Relaxed structures from a DFT study of interstitial Al at the Frank partial of vacancy type in Si (Fd-3m)

They can include metastable forms and reference structures, such as a clean host or a free molecule. Learned potentials proposed many of the starting structures, and made any amorphous part.

The defect in the dipole's cell (AlSi616, net moment 1 μB), relaxed in r2SCAN:
617
Lattice="21.269 -20.057 -2.2998 19.0102 20.057 1.6686 0 0 15.3992" pbc="T T T"
Si 34.031 -6.103 -0.565
Si 34.046 -3.715 -0.581
Si 36.265 -2.808 -0.607
Si 31.861 -7.125 -0.529
Si 29.617 -3.426 -0.489
Si 22.971 -13.4 -0.359
Si 23.005 -11.051 -0.362
Si 29.704 -10.637 -0.437
Si 25.235 -10.197 -0.388
Si 25.268 -7.846 -0.385
Si 20.736 -7.297 -0.355
Si 27.458 -6.881 -0.417
Si 20.739 -4.988 -0.351
Si 27.487 -4.527 -0.381
Si 22.943 -4.215 -0.36
Si 18.638 -1.135 -0.387
Si 18.4 -17.284 -0.337
Si 20.678 -16.531 -0.344
Si 20.713 -14.182 -0.339
Si 16.164 -13.316 -0.299
Si 16.186 -10.951 -0.292
Si 18.469 -10.338 -0.326
Si 18.495 -8.018 -0.335
Si 14.019 -6.864 -0.292
Si 14.043 -4.532 -0.329
Si 16.352 -4.163 -0.346
Si 22.832 -1.928 -0.324
Si 24.957 -1.111 -0.286
Si 11.748 -9.686 -0.191
Si 11.727 -7.301 -0.162
Si 7.343 -6.027 -0.083
Si 24.902 1.156 -0.136
Si 7.381 -3.616 -0.042
Si 9.655 -2.875 -0.047
Si 2.798 -0.379 0.043
Si 7.305 0.438 0.134
Si 27.174 1.412 0.117
Si 9.545 -0.348 0.247
Si 30.794 0.293 1.128
Si 32.918 -2.919 1.339
Si 13.203 -1.362 1.271
Si 33.008 -0.467 1.256
Si 39.69 -0.384 1.315
Si 37.446 0.387 1.301
Si 30.744 -6.435 1.427
Si 30.782 -4.041 1.417
Si 15.484 -1.14 1.423
Si 30.596 2.921 1.356
Si 32.862 3.659 1.374
Si 32.898 6.087 1.411
Si 26.352 -13.279 1.542
Si 26.382 -10.907 1.532
Si 28.569 -9.926 1.498
Si 28.609 -7.546 1.499
Si 24.116 -7.153 1.544
Si 26.31 -3.882 1.546
Si 19.646 -1.921 1.546
Si 15.46 1.124 1.514
Si 28.513 7.456 1.532
Si 28.496 9.82 1.541
Si 21.831 -17.292 1.581
Si 24.094 -16.498 1.572
Si 17.295 -14.125 1.618
Si 24.119 -14.138 1.564
Si 19.574 -13.427 1.593
Si 19.607 -11.087 1.594
Si 21.862 -10.324 1.568
Si 15.097 -10.086 1.64
Si 21.888 -7.991 1.567
Si 15.102 -7.741 1.626
Si 17.394 -7.239 1.592
Si 17.423 -4.941 1.58
Si 24.121 -4.824 1.56
Si 19.643 -4.227 1.574
Si 12.969 -3.644 1.594
Si 21.794 -1.15 1.593
Si 17.571 1.943 1.579
Si 23.928 4.196 1.64
Si 26.219 4.6 1.609
Si 26.241 6.937 1.593
Si 21.775 8.048 1.638
Si 21.787 10.367 1.641
Si 24.064 11.003 1.603
Si 24.08 13.362 1.62
Si 12.821 -10.63 1.713
Si 26.11 -1.578 1.676
Si 21.724 1.151 1.657
Si 17.363 4.219 1.668
Si 12.773 4.4 1.738
Si 19.558 5.004 1.65
Si 19.541 7.311 1.664
Si 14.985 7.788 1.712
Si 15.014 10.147 1.719
Si 17.238 11.034 1.685
Si 17.266 13.387 1.686
Si 19.518 14.187 1.662
Si 19.545 16.537 1.671
Si 21.818 17.298 1.659
Si 8.399 -6.954 1.831
Si 10.651 -6.348 1.788
Si 10.662 -3.933 1.835
Si 23.863 1.921 1.75
Si 12.797 6.774 1.756
Si 10.563 10.541 1.783
Si 3.959 -3.538 1.908
Si 6.232 -2.787 1.898
Si 3.973 2.796 1.947
Si 10.69 3.131 1.933
Si 6.214 3.646 1.938
Si 6.224 6.035 1.914
Si 8.408 7.023 1.883
Si 6.18 -0.381 2.031
Si 3.937 0.406 1.984
Si 27.711 0.131 2.054
Si 10.576 0.67 2.23
Si 29.735 -0.702 2.97
Si 12.63 -0.116 3.141
Si 36.274 -2.803 3.247
Si 36.321 -0.406 3.222
Si 34.096 0.393 3.189
Si 31.877 -7.13 3.342
Si 34.035 -6.082 3.284
Si 34.048 -3.683 3.269
Si 29.596 -3.188 3.263
Si 34.007 2.814 3.283
Si 36.275 3.565 3.27
Si 29.603 3.988 3.325
Si 29.708 -10.637 3.416
Si 27.472 -6.827 3.424
Si 27.509 -4.449 3.44
Si 16.48 -1.9 3.369
Si 14.259 1.577 3.442
Si 29.602 6.422 3.385
Si 31.848 7.036 3.352
Si 18.408 -17.283 3.525
Si 20.683 -16.53 3.512
Si 20.717 -14.18 3.514
Si 22.975 -13.394 3.493
Si 23.011 -11.043 3.488
Si 18.465 -10.343 3.523
Si 25.242 -10.179 3.46
Si 18.488 -8.024 3.515
Si 25.279 -7.821 3.461
Si 20.728 -7.304 3.494
Si 20.726 -4.997 3.498
Si 14.038 -4.537 3.52
Si 16.345 -4.167 3.504
Si 22.926 -4.224 3.488
Si 22.766 -1.942 3.536
Si 18.625 -1.138 3.464
Si 18.556 1.16 3.517
Si 27.298 3.698 3.528
Si 25.151 7.806 3.516
Si 25.153 10.149 3.519
Si 27.421 10.726 3.473
Si 16.162 -13.32 3.551
Si 16.182 -10.956 3.558
Si 14.014 -6.87 3.556
Si 24.872 -1.119 3.579
Si 20.693 1.937 3.567
Si 13.979 3.853 3.636
Si 20.642 4.243 3.574
Si 16.165 4.806 3.605
Si 22.852 4.973 3.562
Si 16.156 7.133 3.628
Si 22.87 7.273 3.561
Si 18.377 7.99 3.596
Si 18.391 10.324 3.603
Si 20.64 11.104 3.572
Si 20.666 13.443 3.581
Si 16.124 14.122 3.62
Si 22.939 14.16 3.55
Si 16.143 16.487 3.617
Si 18.397 17.295 3.603
Si 11.747 -9.694 3.654
Si 11.723 -7.307 3.686
Si 24.837 1.148 3.702
Si 11.663 7.457 3.698
Si 11.701 9.84 3.702
Si 13.876 10.854 3.657
Si 13.905 13.227 3.655
Si 7.341 -6.013 3.763
Si 7.38 -3.608 3.806
Si 9.657 -2.873 3.802
Si 9.552 6.296 3.807
Si 2.799 -0.379 3.901
Si 0.548 0.388 3.884
Si 27.109 1.406 3.867
Si 7.354 2.867 3.867
Si 9.542 3.872 3.854
Si 7.305 0.436 3.982
Si 9.546 -0.348 4.094
Si 30.724 0.353 4.932
Si 13.209 -1.362 5.124
Si 32.953 -0.439 5.072
Si 30.716 -6.358 5.239
Si 30.727 -3.918 5.202
Si 32.899 -2.883 5.18
Si 39.677 -0.384 5.175
Si 37.425 0.388 5.167
Si 30.592 2.916 5.216
Si 32.861 3.657 5.221
Si 28.567 -9.911 5.34
Si 28.608 -7.523 5.335
Si 15.491 -1.139 5.281
Si 32.897 6.081 5.26
Si 28.532 7.388 5.326
Si 21.831 -17.291 5.436
Si 24.094 -16.496 5.425
Si 24.12 -14.135 5.415
Si 19.57 -13.429 5.443
Si 26.352 -13.274 5.391
Si 19.605 -11.089 5.443
Si 26.382 -10.899 5.38
Si 21.861 -10.325 5.417
Si 21.886 -7.992 5.414
Si 17.392 -7.239 5.442
Si 24.114 -7.152 5.39
Si 17.419 -4.941 5.431
Si 24.12 -4.824 5.401
Si 19.637 -4.228 5.424
Si 26.309 -3.877 5.379
Si 12.971 -3.643 5.444
Si 19.624 -1.922 5.406
Si 15.463 1.124 5.379
Si 26.224 4.614 5.432
Si 26.242 6.946 5.427
Si 28.505 9.777 5.363
Si 24.056 11.019 5.443
Si 17.289 -14.128 5.47
Si 15.097 -10.084 5.489
Si 15.101 -7.74 5.476
Si 26.072 -1.582 5.507
Si 21.765 -1.15 5.458
Si 21.688 1.151 5.505
Si 17.574 1.942 5.454
Si 17.357 4.218 5.521
Si 23.929 4.198 5.481
Si 19.549 5.004 5.504
Si 19.537 7.312 5.516
Si 21.769 8.05 5.49
Si 21.784 10.37 5.491
Si 17.241 11.033 5.537
Si 17.268 13.387 5.541
Si 24.077 13.374 5.464
Si 19.52 14.187 5.515
Si 19.545 16.537 5.526
Si 21.818 17.296 5.513
Si 12.822 -10.625 5.561
Si 10.653 -6.344 5.635
Si 23.818 1.925 5.59
Si 12.777 4.394 5.588
Si 12.802 6.767 5.606
Si 14.988 7.784 5.565
Si 15.019 10.143 5.574
Si 10.569 10.536 5.644
Si 8.401 -6.951 5.664
Si 10.664 -3.93 5.684
Si 8.409 7.022 5.735
Si 3.962 -3.541 5.761
Si 6.234 -2.789 5.75
Si 27.691 0.118 5.78
Si 3.942 0.407 5.835
Si 3.972 2.797 5.798
Si 10.691 3.127 5.783
Si 6.214 3.647 5.789
Si 6.224 6.036 5.765
Si 6.184 -0.383 5.883
Si 10.573 0.668 6.079
Si 29.695 -0.673 6.783
Si 12.623 -0.12 6.991
Si 31.86 -7.111 7.147
Si 34.02 -6.068 7.128
Si 34.013 -3.665 7.12
Si 29.58 -3.168 7.117
Si 36.25 -2.8 7.098
Si 36.259 -0.404 7.078
Si 34.001 0.391 7.055
Si 33.985 2.814 7.139
Si 36.261 3.562 7.123
Si 16.491 -1.893 7.231
Si 29.594 4.02 7.174
Si 29.598 6.443 7.229
Si 31.847 7.043 7.198
Si 22.972 -13.395 7.343
Si 23.009 -11.043 7.337
Si 29.706 -10.635 7.254
Si 25.24 -10.179 7.308
Si 25.278 -7.82 7.306
Si 20.729 -7.303 7.343
Si 27.471 -6.827 7.267
Si 20.727 -4.996 7.346
Si 27.504 -4.448 7.276
Si 22.927 -4.226 7.333
Si 18.639 -1.133 7.335
Si 14.247 1.575 7.297
Si 27.288 3.741 7.349
Si 25.144 7.845 7.338
Si 27.423 10.731 7.289
Si 18.391 -17.283 7.379
Si 20.673 -16.531 7.364
Si 20.712 -14.18 7.365
Si 16.159 -13.316 7.401
Si 16.183 -10.951 7.408
Si 18.466 -10.341 7.372
Si 18.489 -8.022 7.364
Si 14.022 -6.859 7.406
Si 14.045 -4.528 7.371
Si 16.354 -4.16 7.358
Si 22.765 -1.945 7.388
Si 24.871 -1.121 7.431
Si 18.59 1.166 7.389
Si 20.645 4.244 7.422
Si 22.852 4.973 7.406
Si 22.874 7.275 7.408
Si 25.149 10.177 7.353
Si 20.643 11.104 7.424
Si 20.668 13.443 7.433
Si 22.943 14.155 7.405
Si 11.753 -9.676 7.501
Si 11.73 -7.294 7.535
Si 24.793 1.149 7.532
Si 27.053 1.445 7.547
Si 20.736 1.939 7.453
Si 13.978 3.853 7.489
Si 16.165 4.805 7.461
Si 16.157 7.131 7.48
Si 11.668 7.448 7.547
Si 18.378 7.99 7.45
Si 18.394 10.323 7.456
Si 13.877 10.861 7.505
Si 13.903 13.241 7.505
Si 16.124 14.126 7.472
Si 16.138 16.491 7.474
Si 18.394 17.296 7.457
Si 7.345 -6.027 7.612
Si 11.71 9.827 7.551
Si 7.383 -3.617 7.656
Si 9.657 -2.876 7.653
Si 2.801 -0.38 7.749
Si 0.551 0.389 7.732
Si 7.355 2.865 7.716
Si 9.543 3.869 7.702
Si 9.554 6.292 7.655
Si 7.307 0.436 7.833
Si 9.546 -0.35 7.945
Si 30.531 0.431 8.779
Si 32.814 -0.439 8.947
Si 30.704 -3.984 9.043
Si 32.852 -2.895 9.047
Si 13.202 -1.363 8.974
Si 39.672 -0.384 9.013
Si 37.419 0.388 8.998
Si 30.72 -6.397 9.067
Si 15.481 -1.139 9.131
Si 30.557 2.986 9.088
Si 32.843 3.669 9.073
Si 32.891 6.096 9.113
Si 28.52 7.475 9.14
Si 26.351 -13.278 9.238
Si 26.379 -10.907 9.226
Si 28.566 -9.923 9.183
Si 28.6 -7.542 9.177
Si 24.116 -7.153 9.238
Si 24.123 -4.82 9.246
Si 26.314 -3.884 9.22
Si 15.457 1.124 9.228
Si 26.192 4.717 9.212
Si 26.234 7.025 9.246
Si 28.501 9.834 9.194
Si 21.832 -17.293 9.281
Si 24.095 -16.498 9.271
Si 17.28 -14.128 9.322
Si 24.118 -14.138 9.263
Si 19.563 -13.431 9.294
Si 19.603 -11.089 9.293
Si 21.859 -10.325 9.266
Si 15.113 -10.06 9.339
Si 21.888 -7.99 9.262
Si 15.116 -7.72 9.326
Si 17.407 -7.224 9.293
Si 17.437 -4.927 9.284
Si 19.66 -4.214 9.28
Si 12.97 -3.645 9.295
Si 19.667 -1.908 9.271
Si 26.13 -1.575 9.326
Si 21.819 -1.136 9.332
Si 17.568 1.943 9.304
Si 23.932 4.203 9.325
Si 21.776 8.05 9.34
Si 21.789 10.368 9.341
Si 24.065 11.005 9.303
Si 24.081 13.363 9.32
Si 12.84 -10.591 9.413
Si 27.738 0.181 9.39
Si 21.789 1.168 9.387
Si 17.364 4.219 9.374
Si 12.775 4.394 9.441
Si 19.56 5.005 9.358
Si 19.543 7.311 9.368
Si 14.988 7.785 9.413
Si 15.02 10.144 9.42
Si 17.242 11.034 9.387
Si 17.27 13.387 9.39
Si 19.522 14.186 9.365
Si 19.548 16.536 9.376
Si 21.82 17.295 9.363
Si 8.402 -6.959 9.522
Si 10.653 -6.346 9.487
Si 10.662 -3.933 9.536
Si 23.95 1.927 9.511
Si 12.802 6.766 9.458
Si 10.562 10.548 9.468
Si 3.963 -3.543 9.611
Si 6.235 -2.793 9.599
Si 3.975 2.796 9.647
Si 10.69 3.127 9.634
Si 6.215 3.647 9.637
Si 6.225 6.036 9.611
Si 8.409 7.024 9.578
Si 6.184 -0.385 9.732
Si 3.944 0.406 9.684
Si 10.571 0.668 9.929
Al 29.609 -1.029 10.637
Si 12.62 -0.119 10.841
Si 34.028 -3.695 10.948
Si 36.252 -2.803 10.938
Si 36.263 -0.405 10.9
Si 34.009 0.386 10.859
Si 31.854 -7.111 11.002
Si 34.023 -6.088 10.967
Si 29.465 -3.445 10.978
Si 33.947 2.809 10.995
Si 36.235 3.56 10.98
Si 29.562 4.266 10.961
Si 29.593 6.606 11.044
Si 31.864 7.087 11.047
Si 29.703 -10.632 11.105
Si 27.426 -6.925 11.119
Si 27.419 -4.592 11.134
Si 16.485 -1.895 11.076
Si 14.245 1.575 11.146
Si 27.273 3.918 11.098
Si 18.397 -17.288 11.217
Si 20.674 -16.536 11.207
Si 20.708 -14.187 11.212
Si 22.966 -13.408 11.191
Si 22.996 -11.062 11.186
Si 18.472 -10.332 11.223
Si 25.223 -10.214 11.158
Si 18.504 -8.009 11.214
Si 25.245 -7.87 11.158
Si 20.747 -7.284 11.194
Si 20.762 -4.971 11.199
Si 14.044 -4.53 11.221
Si 16.353 -4.161 11.206
Si 22.972 -4.192 11.193
Si 22.89 -1.897 11.246
Si 18.632 -1.134 11.177
Si 18.59 1.165 11.229
Si 27.386 1.619 11.166
Si 25.162 7.811 11.218
Si 25.158 10.152 11.221
Si 27.427 10.72 11.155
Si 16.15 -13.31 11.252
Si 16.186 -10.943 11.258
Si 14.021 -6.861 11.257
Si 25.034 -1.077 11.305
Si 20.736 1.938 11.287
Si 13.979 3.853 11.34
Si 20.659 4.244 11.277
Si 16.166 4.808 11.309
Si 22.87 4.976 11.26
Si 16.157 7.134 11.329
Si 22.881 7.275 11.26
Si 18.38 7.991 11.299
Si 18.395 10.323 11.305
Si 13.873 10.86 11.347
Si 20.645 11.103 11.274
Si 13.898 13.236 11.341
Si 20.67 13.441 11.283
Si 16.119 14.125 11.317
Si 22.944 14.153 11.255
Si 16.135 16.49 11.315
Si 18.391 17.296 11.302
Si 11.752 -9.679 11.357
Si 11.728 -7.296 11.388
Si 25.1 1.188 11.425
Si 11.661 7.461 11.391
Si 11.698 9.845 11.389
Si 7.345 -6.028 11.465
Si 7.383 -3.618 11.507
Si 9.657 -2.877 11.503
Si 9.551 6.298 11.502
Si 2.8 -0.381 11.595
Si 0.548 0.388 11.574
Si 7.355 2.866 11.565
Si 9.542 3.873 11.551
Si 7.306 0.436 11.683
Si 9.544 -0.35 11.795
Si 29.242 1.384 12.61
Si 30.742 -0.402 12.686
Si 13.2 -1.363 12.823
Si 33.04 -0.53 12.798
Si 37.417 0.383 12.837
Si 30.723 -6.414 12.944
Si 30.717 -4.012 12.907
Si 32.915 -2.96 12.89
Si 39.672 -0.384 12.856
Si 32.782 3.661 12.929
Si 28.566 -9.929 13.042
Si 28.599 -7.552 13.038
Si 15.48 -1.14 12.978
Si 30.384 3.407 12.983
Si 32.878 6.095 12.963
Si 28.528 7.445 13.043
Si 21.832 -17.294 13.129
Si 24.094 -16.5 13.121
Si 24.118 -14.14 13.113
Si 19.568 -13.428 13.14
Si 26.351 -13.282 13.09
Si 19.606 -11.087 13.143
Si 26.378 -10.911 13.079
Si 21.862 -10.324 13.117
Si 21.893 -7.988 13.117
Si 17.404 -7.228 13.141
Si 24.122 -7.153 13.095
Si 17.435 -4.932 13.13
Si 24.141 -4.818 13.115
Si 19.658 -4.218 13.124
Si 26.343 -3.894 13.104
Si 12.969 -3.645 13.145
Si 19.668 -1.912 13.099
Si 21.822 -1.142 13.149
Si 15.457 1.124 13.074
Si 17.568 1.944 13.144
Si 26.249 4.606 13.134
Si 26.254 6.942 13.138
Si 28.502 9.812 13.071
Si 17.286 -14.126 13.164
Si 15.106 -10.07 13.191
Si 15.112 -7.727 13.176
Si 26.247 -1.571 13.224
Si 21.807 1.159 13.195
Si 17.365 4.22 13.222
Si 23.956 4.203 13.179
Si 19.561 5.005 13.205
Si 19.544 7.312 13.217
Si 21.778 8.048 13.19
Si 21.789 10.367 13.193
Si 17.239 11.035 13.234
Si 24.066 11.003 13.156
Si 17.266 13.387 13.237
Si 24.082 13.361 13.171
Si 19.519 14.186 13.212
Si 19.545 16.536 13.222
Si 21.819 17.295 13.211
Si 12.832 -10.607 13.265
Si 10.652 -6.347 13.338
Si 23.969 1.925 13.29
Si 12.773 4.4 13.287
Si 12.797 6.775 13.304
Si 14.985 7.789 13.261
Si 15.015 10.148 13.267
Si 10.559 10.55 13.32
Si 8.401 -6.96 13.376
Si 10.662 -3.933 13.386
Si 6.234 -2.792 13.449
Si 8.407 7.026 13.428
Si 3.962 -3.542 13.459
Si 3.942 0.406 13.531
Si 3.974 2.796 13.496
Si 10.689 3.13 13.483
Si 6.215 3.647 13.486
Si 6.224 6.037 13.461
Si 6.183 -0.384 13.581
Si 10.569 0.67 13.778
Si 27.961 -0.06 13.945
Si 12.619 -0.118 14.689
Si 34.081 0.383 14.74
Si 29.859 -1.071 14.753
Si 36.311 -0.409 14.768
Si 33.969 2.809 14.822
Si 36.249 3.563 14.81
Si 16.49 -1.896 14.919
Si 31.85 7.065 14.91
Si 14.242 1.578 14.991
Si 29.551 4.217 15.012
Si 29.576 6.571 15.001
Si 27.426 10.719 15.016
Si 18.6 1.164 15.059
Si 20.749 1.936 15.105
Si 27.291 3.714 15.093
Si 20.66 4.242 15.121
Si 22.871 4.97 15.106
Si 22.881 7.271 15.109
Si 25.163 7.802 15.069
Si 18.378 7.992 15.146
Si 25.158 10.145 15.071
Si 20.642 11.104 15.123
Si 20.668 13.442 15.131
Si 22.943 14.154 15.104
Si 18.392 17.295 15.149
Si 13.977 3.857 15.186
Si 16.164 4.81 15.156
Si 16.155 7.135 15.177
Si 11.66 7.462 15.242
Si 11.697 9.846 15.242
Si 18.392 10.324 15.153
Si 13.872 10.86 15.199
Si 13.896 13.236 15.193
Si 16.118 14.125 15.165
Si 16.135 16.49 15.161
Si 0.546 0.388 15.421
Si 7.354 2.868 15.415
Si 9.541 3.874 15.401
Si 9.55 6.3 15.353
